Relaxed structures from a DFT study of interstitial H in amorphous InGaZnO4 (cooled at 3 K/ps)

They can include metastable forms and reference structures, such as a clean host or a free molecule. Learned potentials proposed many of the starting structures, and made any amorphous part.

A periodic cell (Ga24HIn24O96Zn24, charge +1), relaxed in HSE06:
169
Lattice="12.9457 0 0 0 12.9457 0 0 0 12.9457" pbc="T T T"
Zn 3.451 4.87 0.032
O 5.428 1.133 0.117
O 2.279 6.317 0.112
Zn 3.356 7.933 0.08
In 11.124 8.414 0.115
O 8.178 12.936 0.21
Zn 1.035 2.4 0.276
O 5.217 7.865 0.332
O 12.444 6.661 0.522
Ga 4.619 12.427 0.668
O 9.509 7.428 0.832
In 2.264 10.421 0.829
Ga 9.781 0.565 0.938
O 5.132 4.355 0.868
Ga 12.052 4.859 0.995
Zn 12.344 11.449 0.978
Zn 7.195 1.703 1.19
O 12.236 9.525 1.409
O 7.647 10.009 1.441
In 4.287 2.428 1.531
In 6.352 5.898 1.479
Ga 9.433 3.753 1.608
Zn 5.788 9.36 1.579
O 4.318 10.759 1.614
O 10.87 12.37 1.801
In 1.162 6.836 1.982
Ga 8.629 8.549 1.953
O 2.404 8.591 1.967
O 1.154 11.66 2.021
O 3.785 0.451 2.083
O 0.884 1.937 2.11
O 7.926 4.605 2.14
O 9.15 1.932 2.151
O 0.581 4.883 2.226
O 10.958 4.334 2.403
O 7.094 7.628 2.358
Zn 1.94 0.447 2.597
O 6.081 2.083 2.705
Ga 1.248 3.428 3.078
O 3.132 3.47 3.078
O 3.003 6.301 3.131
Ga 11.818 9.152 3.135
O 9.892 9.065 3.279
O 12.762 7.621 3.449
Ga 3.271 8.08 3.547
O 5.707 5.635 3.573
O 4.92 8.863 3.556
Zn 4.531 10.851 3.625
Zn 11.031 12.108 3.637
Ga 3.986 4.932 3.824
Ga 5.841 0.839 3.988
Zn 1.07 11.261 3.983
O 12.206 10.642 4.129
Zn 9.261 1.736 4.184
In 7.705 4.752 4.156
Zn 11.417 4.373 4.28
In 6.476 7.651 4.349
O 5.94 11.981 4.26
O 1.341 0.222 4.584
O 0.153 3.355 4.595
O 8.417 6.657 4.627
O 2.906 10.925 4.769
O 11.047 0.72 4.941
O 9.5 3.594 4.853
Ga 9.262 9.646 4.927
O 7.539 1.072 4.983
O 4.341 1.291 4.989
O 9.415 11.505 4.976
O 2.281 8.063 5.058
O 7.454 9.452 5.274
O 11.384 5.983 5.442
In 0.347 7.149 5.376
Zn 7.434 11.949 5.531
In 0.165 1.591 5.593
O 3.983 4.426 5.61
O 6.902 4.15 5.891
Ga 9.761 6.78 5.858
In 3.055 12.791 5.887
Ga 3.852 2.679 6.124
O 10.034 8.581 6.203
Ga 10.431 12.448 6.237
Zn 6.817 2.272 6.327
O 5.886 7.227 6.289
In 2.133 9.618 6.403
O 0.218 8.808 6.601
O 2.275 1.893 6.699
Ga 9.397 3.871 6.712
In 5.478 5.28 6.906
O 0.862 5.798 6.876
O 9.118 5.627 7.196
In 6.973 8.749 7.167
O 11.398 11.27 7.177
O 1.811 11.531 7.202
O 11.148 3.64 7.263
O 5.206 2.476 7.398
Zn 11.972 5.388 7.388
H 9.209 1.352 7.472
O 7.833 11.861 7.467
O 9.984 0.71 7.617
O 8.358 2.554 7.55
O 12.845 1.109 7.66
In 11.49 9.141 7.738
O 4.376 12.712 7.65
O 3.135 8.453 7.827
In 2.12 6.631 8.191
O 3.847 5.529 8.295
O 11.386 7.065 8.287
O 5.669 9.838 8.27
Zn 6.125 11.719 8.33
Zn 11.308 2.12 8.401
In 12.943 11.967 8.378
In 1.631 1.815 8.735
Zn 3.062 11.779 8.735
O 6.446 5.346 8.83
O 7.995 8.06 8.754
Ga 4.952 1.327 8.892
In 8.387 6.001 9.124
Ga 4.364 8.881 9.107
In 9.226 12.335 9.188
Ga 7.758 2.704 9.293
O 0.123 10.081 9.318
O 10.251 9.654 9.376
O 3.411 1.738 9.718
O 1.558 12.695 9.655
Ga 4.895 5.71 9.765
O 1.355 3.487 9.919
O 11.279 12.434 9.917
O 5.615 12.745 9.93
O 6.135 2.372 10
O 8.735 4.077 9.979
O 3.481 10.291 9.96
Ga 11.265 6.97 10.08
O 1.886 7.396 10.055
Ga 8.579 9.25 10.05
O 8.562 1.191 10.178
O 11.409 2.649 10.245
O 5.054 7.546 10.286
Zn 1.647 9.354 10.313
O 8.128 11.079 10.36
O 12.453 5.622 10.511
O 9.552 6.785 10.678
Ga 12.735 3.833 10.796
In 11.596 10.478 10.836
Zn 3.117 3.125 10.96
Zn 4.622 11.399 11.061
Zn 11.805 0.846 11.241
O 4.484 4.633 11.164
O 12.076 8.245 11.203
In 6.801 0.765 11.47
In 9.575 2.906 11.509
Ga 1.491 12.569 11.533
O 7.58 8.843 11.568
In 0.778 6.869 11.699
O 0.674 1.2 11.782
Ga 6.258 7.645 11.759
Zn 6.194 3.999 12.031
O 0.159 11.387 12.114
O 1.997 9.045 12.24
O 6.997 5.98 12.282
O 10.147 10.187 12.33
Zn 8.99 6.101 12.427
O 5.91 11.538 12.434
O 3.067 12.014 12.372
O 7.606 2.736 12.466
In 8.028 10.847 12.534
O 10.621 1.491 12.599
O 12.83 3.85 12.624
O 2.898 2.995 12.903
O 9.983 4.46 12.915

A periodic cell (Ga24HIn24O96Zn24, charge -1), relaxed in r2SCAN:
169
Lattice="12.9457 0 0 0 12.9457 0 0 0 12.9457" pbc="T T T"
O 5.512 1.144 0.024
O 2.305 6.311 0.123
Zn 3.374 7.952 0.073
Zn 1.065 2.451 0.234
In 11.169 8.384 0.17
O 8.206 0.021 0.314
O 5.248 7.925 0.28
O 12.417 6.628 0.511
Ga 4.614 12.442 0.592
O 5.156 4.403 0.832
O 9.469 7.487 0.835
In 2.159 10.425 0.753
Ga 11.931 4.803 0.935
Ga 9.817 0.631 1.008
Zn 12.252 11.412 0.96
Zn 7.176 1.621 1.142
In 4.3 2.466 1.461
Ga 9.261 3.737 1.452
In 6.315 5.998 1.453
O 12.347 9.49 1.451
O 7.666 10.039 1.536
O 4.266 10.754 1.524
Zn 5.778 9.407 1.583
O 2.371 8.586 1.929
O 10.873 12.383 1.862
O 3.753 0.488 1.974
In 1.13 6.8 1.969
Ga 8.629 8.545 2.042
O 1.121 11.684 2.012
O 0.858 1.948 2.052
O 7.955 4.814 2.121
O 9.132 1.945 2.202
O 0.483 4.858 2.197
O 10.838 4.252 2.352
O 7.04 7.71 2.391
Zn 1.921 0.464 2.543
O 6.066 2.187 2.637
O 3.1 3.483 3.031
Ga 1.207 3.43 3.05
O 2.949 6.296 3.13
Ga 11.855 9.159 3.171
O 9.926 9.082 3.317
O 12.722 7.577 3.451
Ga 3.224 8.09 3.521
O 4.859 8.903 3.548
Zn 4.424 10.906 3.518
O 5.651 5.693 3.558
Zn 11.07 12.17 3.702
Ga 3.958 4.929 3.816
Ga 5.823 0.926 3.912
O 5.915 12.042 3.874
Zn 1.054 11.296 3.964
In 7.689 4.768 4.13
Zn 9.24 1.767 4.191
Zn 11.334 4.373 4.203
O 12.2 10.66 4.161
In 6.417 7.699 4.391
O 1.304 0.27 4.55
O 0.102 3.387 4.565
O 8.387 6.698 4.616
O 2.87 10.941 4.727
O 7.504 1.109 4.887
O 4.326 1.308 4.949
O 9.472 3.615 4.881
Ga 9.263 9.687 4.949
O 11.04 0.746 4.982
O 2.233 8.045 5.036
O 9.349 11.547 5.041
O 7.422 9.571 5.183
Zn 7.289 11.857 5.232
O 11.328 5.96 5.442
In 0.305 7.081 5.382
In 0.132 1.644 5.622
O 3.929 4.444 5.612
O 6.769 4.088 5.773
Ga 9.709 6.771 5.877
In 2.997 12.816 5.865
Ga 3.873 2.683 6.131
Zn 6.847 2.22 6.345
O 9.905 8.587 6.273
Ga 10.4 12.482 6.306
O 5.968 7.279 6.357
In 2.05 9.592 6.381
O 0.125 8.77 6.565
O 2.247 1.941 6.676
H 6.771 12.392 6.718
Ga 9.384 3.836 6.751
In 5.499 5.303 6.877
O 0.802 5.713 6.885
O 11.431 11.223 7.123
O 9.089 5.612 7.209
In 7.122 8.9 7.185
O 1.762 11.499 7.17
O 11.136 3.594 7.299
O 5.21 2.445 7.418
Zn 11.901 5.36 7.416
O 8.246 2.692 7.611
O 4.224 12.756 7.619
O 9.885 0.59 7.682
O 12.821 1.103 7.68
O 2.977 8.39 7.836
In 11.429 9.156 7.774
O 5.445 9.833 7.96
Zn 6.19 11.636 8.09
In 2.065 6.516 8.223
O 8.049 10.732 8.246
O 3.86 5.515 8.29
O 11.337 7.071 8.278
Zn 11.122 1.985 8.363
In 12.934 11.947 8.368
In 1.637 1.788 8.732
Zn 3.058 11.701 8.703
O 6.45 5.271 8.803
O 7.901 8.027 8.846
Ga 4.955 1.232 8.871
Ga 4.343 8.825 8.976
In 8.367 6.016 9.159
Ga 7.726 2.706 9.344
O 0.142 10.028 9.309
In 9.368 12.358 9.279
O 10.255 9.677 9.512
O 1.571 12.654 9.632
O 3.427 1.682 9.734
Ga 4.935 5.712 9.749
Ga 8.396 9.603 9.797
O 5.651 12.565 9.756
O 1.418 3.515 9.878
O 3.481 10.218 9.92
O 11.414 12.419 9.997
O 6.151 2.194 10.087
O 8.6 4.117 10.127
Ga 11.247 6.986 10.082
O 1.933 7.298 10.092
O 11.428 2.631 10.203
O 5.077 7.563 10.226
O 8.649 1.284 10.284
Zn 1.674 9.266 10.259
O 12.471 5.618 10.402
Ga 12.763 3.831 10.718
O 9.585 6.716 10.714
O 8.264 11.479 10.734
Zn 3.21 3.121 10.912
In 11.677 10.44 10.896
Zn 4.648 11.289 11.006
O 4.588 4.607 11.151
O 12.098 8.224 11.225
Zn 11.843 0.881 11.271
In 6.889 0.419 11.368
O 7.532 9.071 11.427
In 9.637 2.925 11.505
Ga 1.529 12.577 11.501
In 0.772 6.794 11.705
Ga 6.316 7.759 11.68
O 0.726 1.221 11.752
Zn 6.333 4.023 12.081
O 1.989 8.994 12.195
O 0.277 11.342 12.181
O 7.027 6.09 12.253
O 3.106 12.005 12.297
Zn 9.006 6.112 12.444
O 5.919 11.545 12.393
O 12.896 3.909 12.553
O 10.356 10.298 12.555
O 10.699 1.531 12.663
In 8.216 10.828 12.688
O 2.925 3.025 12.846
O 7.868 3.032 12.83
O 10.133 4.549 12.878
Zn 3.503 4.903 12.9

A periodic cell (Ga24HIn24O96Zn24, charge -1), relaxed in HSE06:
169
Lattice="12.9457 0 0 0 12.9457 0 0 0 12.9457" pbc="T T T"
O 2.297 6.306 0.118
Zn 3.361 7.943 0.087
Zn 1.078 2.458 0.226
In 11.176 8.39 0.164
O 8.208 0.007 0.317
O 5.242 7.948 0.269
O 12.426 6.632 0.516
Ga 4.609 12.454 0.58
O 5.161 4.422 0.837
O 9.484 7.497 0.826
In 2.193 10.428 0.768
Ga 11.931 4.806 0.938
Ga 9.812 0.627 1.009
Zn 12.273 11.413 0.975
Zn 7.173 1.607 1.121
In 4.303 2.472 1.452
Ga 9.26 3.735 1.455
In 6.339 5.985 1.479
O 12.314 9.492 1.457
O 7.666 10.018 1.497
O 4.266 10.77 1.534
Zn 5.773 9.417 1.563
O 3.741 0.505 1.938
O 2.369 8.578 1.933
O 10.882 12.393 1.86
O 0.878 1.96 2.048
In 1.129 6.795 1.977
Ga 8.633 8.545 2.031
O 1.139 11.67 2.01
O 9.14 1.945 2.202
O 7.958 4.8 2.155
O 0.478 4.864 2.211
O 10.837 4.258 2.348
O 7.056 7.699 2.397
Zn 1.919 0.465 2.538
O 6.053 2.151 2.615
Ga 1.214 3.434 3.049
O 3.106 3.5 3.016
O 2.937 6.302 3.154
Ga 11.842 9.154 3.175
O 9.912 9.082 3.32
O 12.732 7.588 3.46
Ga 3.221 8.093 3.525
O 4.861 8.895 3.542
Zn 4.435 10.898 3.536
O 5.651 5.702 3.56
Zn 11.059 12.162 3.702
Ga 3.959 4.937 3.816
Ga 5.817 0.923 3.916
O 5.92 12.042 3.892
Zn 1.056 11.294 3.965
O 12.2 10.657 4.15
Zn 9.226 1.78 4.186
Zn 11.351 4.375 4.196
In 7.708 4.792 4.158
In 6.42 7.704 4.384
O 1.307 0.265 4.551
O 0.107 3.36 4.56
O 8.392 6.706 4.645
O 2.873 10.947 4.742
O 7.492 1.123 4.887
O 4.31 1.301 4.937
O 9.476 3.62 4.891
O 11.045 0.729 4.995
O 2.225 8.079 5.033
Ga 9.261 9.678 4.961
O 9.35 11.537 5.059
O 7.428 9.547 5.207
Zn 7.299 11.876 5.245
O 11.344 5.966 5.439
In 0.31 7.113 5.39
In 0.134 1.626 5.614
O 3.935 4.434 5.605
O 6.765 4.113 5.776
Ga 9.729 6.774 5.886
In 2.991 12.815 5.866
Ga 3.87 2.674 6.121
Zn 6.858 2.247 6.35
O 5.952 7.277 6.333
O 9.95 8.585 6.258
Ga 10.407 12.474 6.318
In 2.053 9.599 6.394
O 0.135 8.785 6.576
O 2.244 1.938 6.67
H 6.776 12.409 6.741
Ga 9.411 3.837 6.757
In 5.482 5.315 6.865
O 0.819 5.752 6.882
O 11.441 11.223 7.134
O 9.123 5.609 7.217
In 7.095 8.878 7.188
O 1.752 11.498 7.172
O 11.151 3.598 7.312
O 5.204 2.428 7.395
Zn 11.923 5.367 7.403
O 8.265 2.704 7.613
O 4.21 12.751 7.605
O 9.888 0.571 7.699
O 12.828 1.099 7.669
O 2.978 8.394 7.837
In 11.438 9.16 7.779
O 5.444 9.812 7.973
Zn 6.2 11.609 8.11
In 2.071 6.535 8.229
O 3.856 5.532 8.288
O 11.369 7.082 8.283
O 8.048 10.717 8.253
Zn 11.133 1.98 8.364
In 12.932 11.947 8.377
In 1.636 1.791 8.716
Zn 3.044 11.709 8.702
Ga 4.945 1.213 8.844
O 6.443 5.301 8.778
O 7.927 8.009 8.812
Ga 4.331 8.826 8.988
In 8.362 5.997 9.145
Ga 7.733 2.68 9.341
O 0.133 10.041 9.324
In 9.37 12.357 9.297
O 10.258 9.677 9.508
O 1.559 12.665 9.634
O 3.424 1.69 9.697
Ga 4.938 5.716 9.739
Ga 8.402 9.581 9.774
O 5.621 12.544 9.751
O 1.399 3.485 9.884
O 3.468 10.217 9.914
O 6.155 2.145 10.039
O 11.405 12.418 10.001
O 8.55 4.107 10.149
Ga 11.254 6.976 10.079
O 1.909 7.303 10.095
O 11.41 2.641 10.212
O 5.079 7.562 10.226
O 8.646 1.279 10.297
Zn 1.663 9.271 10.28
O 12.474 5.611 10.418
Ga 12.756 3.823 10.728
O 9.59 6.682 10.684
O 8.243 11.497 10.731
Zn 3.226 3.104 10.901
In 11.665 10.443 10.893
Zn 4.626 11.293 11.01
O 4.603 4.607 11.137
O 12.092 8.213 11.229
In 6.871 0.396 11.347
Zn 11.831 0.89 11.278
O 7.529 9.069 11.395
In 9.619 2.928 11.513
Ga 1.508 12.568 11.503
In 0.764 6.786 11.709
Ga 6.312 7.767 11.686
O 0.712 1.205 11.775
Zn 6.352 4.061 12.101
O 2 9.02 12.212
O 0.249 11.347 12.171
O 7.03 6.11 12.282
O 3.09 12.004 12.297
Zn 9.019 6.122 12.433
O 5.904 11.544 12.394
O 10.339 10.278 12.528
O 12.889 3.909 12.56
O 10.671 1.532 12.658
In 8.222 10.826 12.667
O 2.941 3.03 12.836
O 5.515 1.144 12.942
O 7.874 3.047 12.851
O 10.127 4.548 12.883
Zn 3.513 4.904 12.884

A periodic cell (Ga24HIn24O96Zn24, charge -1), relaxed in r2SCAN:
169
Lattice="12.9457 0 0 0 12.9457 0 0 0 12.9457" pbc="T T T"
O 2.824 3.073 0.044
O 10.024 4.48 0.027
Zn 3.383 7.956 0.012
Zn 3.467 4.93 0.118
O 2.266 6.351 0.078
In 11.146 8.397 0.139
O 5.447 1.179 0.185
O 8.213 12.897 0.188
Zn 0.967 2.426 0.266
O 5.231 7.825 0.372
O 12.421 6.645 0.537
Ga 4.6 12.463 0.609
O 9.494 7.411 0.797
In 2.239 10.453 0.788
O 5.135 4.337 0.888
Zn 12.309 11.448 0.943
Ga 9.769 0.558 0.968
Ga 12.007 4.842 0.981
Zn 7.168 1.832 1.287
O 12.32 9.511 1.4
O 7.633 9.991 1.382
In 6.355 5.893 1.498
O 4.359 10.773 1.488
In 4.231 2.44 1.571
Zn 5.794 9.327 1.607
Ga 9.423 3.735 1.653
O 10.868 12.357 1.822
Ga 8.634 8.546 1.926
O 2.42 8.613 1.938
In 1.171 6.844 1.952
O 1.108 11.69 1.98
O 3.727 0.444 2.059
O 0.82 1.95 2.096
O 9.117 1.905 2.207
O 7.914 4.58 2.184
O 0.583 4.874 2.179
O 10.965 4.292 2.441
O 7.127 7.613 2.381
Zn 1.883 0.458 2.579
O 6.027 2.175 2.786
Ga 1.212 3.429 3.082
O 3.1 3.458 3.142
O 3.026 6.3 3.07
Ga 11.853 9.153 3.12
O 9.931 9.061 3.212
O 12.822 7.64 3.468
Ga 3.303 8.098 3.506
O 4.955 8.897 3.5
Zn 4.498 10.904 3.512
O 5.69 5.66 3.606
Zn 11.026 12.137 3.668
Ga 3.968 4.939 3.861
Ga 5.864 0.886 4.043
Zn 1.011 11.26 3.954
O 5.973 12.009 4.021
O 12.172 10.635 4.148
In 7.686 4.727 4.214
Zn 9.27 1.692 4.289
Zn 11.401 4.371 4.321
In 6.51 7.674 4.387
O 2.824 10.874 4.525
O 1.339 0.25 4.553
O 0.134 3.369 4.603
O 8.445 6.631 4.651
O 9.481 3.571 4.909
Ga 9.338 9.648 4.882
O 9.43 11.513 4.939
O 11.042 0.726 4.973
O 7.515 1.066 5.058
O 4.376 1.256 5.11
O 2.443 8.018 5.093
O 7.514 9.461 5.122
O 11.424 5.979 5.448
In 0.447 7.17 5.39
Zn 7.35 11.767 5.365
In 0.2 1.618 5.654
O 3.95 4.449 5.652
In 3.062 12.675 5.81
O 6.754 4.145 5.891
Ga 9.796 6.779 5.884
O 10.159 8.587 6.129
Ga 3.843 2.692 6.194
Ga 10.384 12.444 6.282
Zn 6.839 2.28 6.432
O 5.941 7.394 6.362
In 2.457 9.679 6.388
O 2.219 1.982 6.714
O 0.475 8.769 6.699
Ga 9.439 3.835 6.781
O 0.915 5.732 6.834
In 5.454 5.423 6.91
O 4.274 11.229 6.899
O 1.64 11.567 7.067
O 9.156 5.609 7.207
In 7.004 9.099 7.176
O 11.35 11.196 7.186
O 7.568 11.339 7.241
O 11.197 3.596 7.284
Zn 12.026 5.347 7.384
O 5.185 2.437 7.501
O 9.875 0.615 7.626
O 12.81 1.121 7.704
O 8.265 2.737 7.673
In 11.631 9.126 7.684
O 3.279 8.403 7.852
H 3.716 0.367 8.058
Zn 5.83 11.609 8.091
In 2.102 6.689 8.15
O 11.475 7.049 8.216
O 3.815 5.518 8.313
In 12.916 11.976 8.345
Zn 11.13 1.987 8.356
Zn 3.057 11.792 8.528
O 8.103 8.066 8.581
In 1.644 1.803 8.776
O 5.912 9.757 8.811
O 6.409 5.351 8.864
Ga 4.881 1.494 9.092
In 8.358 6.028 9.095
Ga 4.394 8.883 9.201
In 9.226 12.469 9.216
O 0.127 10.088 9.31
Ga 7.703 2.808 9.384
O 10.408 9.282 9.498
O 1.556 12.689 9.619
O 5.646 12.806 9.675
Ga 4.844 5.714 9.798
O 1.264 3.56 9.886
O 3.417 10.352 9.893
O 3.345 1.85 9.956
Ga 11.191 7.192 10.007
O 1.847 7.398 10.042
Ga 8.599 9.17 9.971
O 11.286 12.426 9.97
O 8.662 4.168 10.141
O 6.104 2.477 10.218
O 11.326 2.619 10.215
O 8.511 1.257 10.257
Zn 1.642 9.37 10.301
O 8.334 11.034 10.304
O 4.978 7.51 10.41
O 12.273 5.67 10.487
Ga 12.607 3.882 10.714
O 9.503 6.856 10.666
In 11.617 10.466 10.847
Zn 4.628 11.46 10.897
Zn 2.924 3.307 11.046
O 4.426 4.671 11.22
Zn 11.808 0.86 11.254
O 12.147 8.264 11.254
In 6.808 0.735 11.534
O 7.57 8.859 11.515
Ga 1.515 12.592 11.485
In 9.577 2.909 11.563
In 0.723 6.774 11.652
O 0.681 1.226 11.755
Ga 6.276 7.629 11.783
Zn 6.167 3.952 12.003
O 0.216 11.382 12.118
O 2.066 9.087 12.195
O 5.952 11.69 12.238
O 7.008 5.96 12.3
O 3.106 12.069 12.31
Zn 9 6.072 12.38
O 10.217 10.229 12.418
In 8.084 10.829 12.48
O 7.642 2.776 12.585
O 12.804 3.89 12.556
O 10.66 1.507 12.662

A periodic cell (Ga24HIn24O96Zn24, charge -1), relaxed in HSE06:
169
Lattice="12.9457 0 0 0 12.9457 0 0 0 12.9457" pbc="T T T"
O 2.838 3.075 0.033
O 10.012 4.508 0.042
Zn 3.388 7.97 0.042
Zn 3.492 4.917 0.083
O 2.297 6.346 0.078
O 8.351 12.793 0.121
In 11.186 8.406 0.151
O 5.462 1.237 0.319
Zn 0.978 2.43 0.281
O 5.25 7.845 0.361
O 12.473 6.671 0.55
Ga 4.594 12.517 0.604
O 9.531 7.434 0.79
In 2.23 10.48 0.77
O 5.157 4.353 0.907
Ga 9.763 0.59 1
Ga 12.065 4.882 0.997
Zn 12.314 11.47 0.979
O 7.643 9.967 1.317
O 12.314 9.529 1.418
O 4.379 10.804 1.432
Zn 7.134 2.376 1.514
In 6.354 5.916 1.506
In 4.169 2.441 1.609
Zn 5.799 9.353 1.586
Ga 9.498 3.77 1.679
O 2.438 8.635 1.934
Ga 8.655 8.556 1.915
O 10.888 12.414 1.857
In 1.217 6.859 1.965
O 1.115 11.68 2.004
O 3.69 0.448 2.066
O 0.85 1.964 2.108
O 9.11 1.95 2.215
O 7.87 4.449 2.179
O 0.624 4.898 2.177
O 10.993 4.39 2.449
O 7.177 7.588 2.369
Zn 1.859 0.45 2.637
O 5.897 2.308 2.926
Ga 1.198 3.446 3.094
O 3.077 3.503 3.145
O 3.075 6.337 3.067
Ga 11.867 9.149 3.131
O 9.946 9.056 3.205
O 12.848 7.644 3.47
Ga 3.315 8.137 3.51
O 4.977 8.91 3.464
Zn 4.464 10.935 3.46
O 5.721 5.66 3.592
Zn 11.011 12.142 3.703
Ga 3.987 4.958 3.854
Zn 0.997 11.258 3.99
O 5.932 12.05 3.982
Ga 5.793 0.919 4.082
In 7.674 4.72 4.226
O 12.157 10.63 4.157
Zn 9.254 1.677 4.335
Zn 11.377 4.388 4.346
In 6.52 7.665 4.35
O 2.818 10.871 4.495
O 1.321 0.262 4.614
O 0.072 3.358 4.561
O 8.456 6.596 4.644
O 9.467 3.572 4.908
Ga 9.354 9.631 4.877
O 10.981 0.717 5.023
O 9.43 11.492 4.963
O 7.467 1.084 5.052
O 4.27 1.253 5.108
O 2.436 8.04 5.08
O 7.537 9.408 5.052
Zn 7.332 11.712 5.266
In 0.451 7.186 5.398
O 11.423 5.996 5.455
O 4.021 4.457 5.627
In 0.224 1.675 5.684
In 3.039 12.598 5.834
O 6.809 4.17 5.939
Ga 9.791 6.768 5.891
O 10.147 8.573 6.137
Ga 3.758 2.708 6.182
O 5.953 7.368 6.312
Ga 10.36 12.425 6.334
Zn 6.813 2.297 6.442
In 2.462 9.64 6.424
O 2.031 2.43 6.699
O 0.443 8.768 6.687
Ga 9.42 3.819 6.782
O 0.914 5.752 6.829
In 5.46 5.428 6.906
O 4.172 11.083 6.888
In 7.035 9.03 7.126
O 7.493 11.213 7.109
O 1.586 11.467 7.053
O 9.175 5.591 7.216
O 11.18 3.587 7.283
O 11.322 11.189 7.258
Zn 12.025 5.345 7.368
O 5.131 2.381 7.459
H 3.204 0.497 7.589
O 9.876 0.576 7.709
O 12.823 1.087 7.699
O 8.27 2.695 7.679
In 11.627 9.111 7.696
O 3.28 8.321 7.853
Zn 5.804 11.456 7.953
In 2.116 6.624 8.171
O 11.49 7.04 8.234
O 3.83 5.474 8.319
In 0.012 11.944 8.343
Zn 11.166 1.984 8.358
O 8.157 8.034 8.535
Zn 3.095 11.799 8.533
In 1.661 1.832 8.69
O 6.414 5.37 8.849
O 5.939 9.644 8.767
Ga 4.896 1.493 9.059
In 8.363 5.995 9.087
Ga 4.4 8.841 9.183
O 0.142 10.071 9.332
O 5.047 12.618 9.286
Ga 7.783 2.68 9.407
In 9.374 12.486 9.373
O 10.428 9.268 9.518
O 1.589 12.688 9.611
Ga 4.859 5.695 9.793
O 3.352 1.873 9.853
O 1.271 3.525 9.908
Ga 8.606 9.168 9.907
O 3.433 10.273 9.906
Ga 11.208 7.168 10.018
O 1.858 7.358 10.046
O 11.372 12.422 10.055
O 6.192 2.199 10.189
O 11.338 2.638 10.23
O 8.598 4.123 10.167
Zn 1.685 9.34 10.288
O 8.337 11.023 10.252
O 8.616 1.247 10.371
O 4.983 7.472 10.421
O 12.306 5.668 10.522
O 9.522 6.784 10.638
Ga 12.636 3.884 10.734
In 11.675 10.434 10.865
Zn 4.581 11.494 10.889
Zn 2.931 3.248 11.036
O 4.489 4.604 11.195
Zn 11.82 0.904 11.321
O 12.154 8.24 11.266
O 7.588 8.846 11.461
Ga 1.51 12.585 11.467
In 9.623 2.961 11.583
In 0.752 6.791 11.665
In 6.934 0.84 11.81
O 0.698 1.213 11.792
Ga 6.282 7.64 11.771
Zn 6.206 4.037 12.042
O 5.968 11.841 12.142
O 2.064 9.085 12.212
O 0.247 11.37 12.154
O 7.023 5.983 12.329
O 3.105 12.091 12.309
Zn 9.017 6.112 12.382
O 10.253 10.209 12.398
In 8.142 10.793 12.426
O 7.632 2.808 12.618
O 12.787 3.878 12.581
O 10.66 1.571 12.717
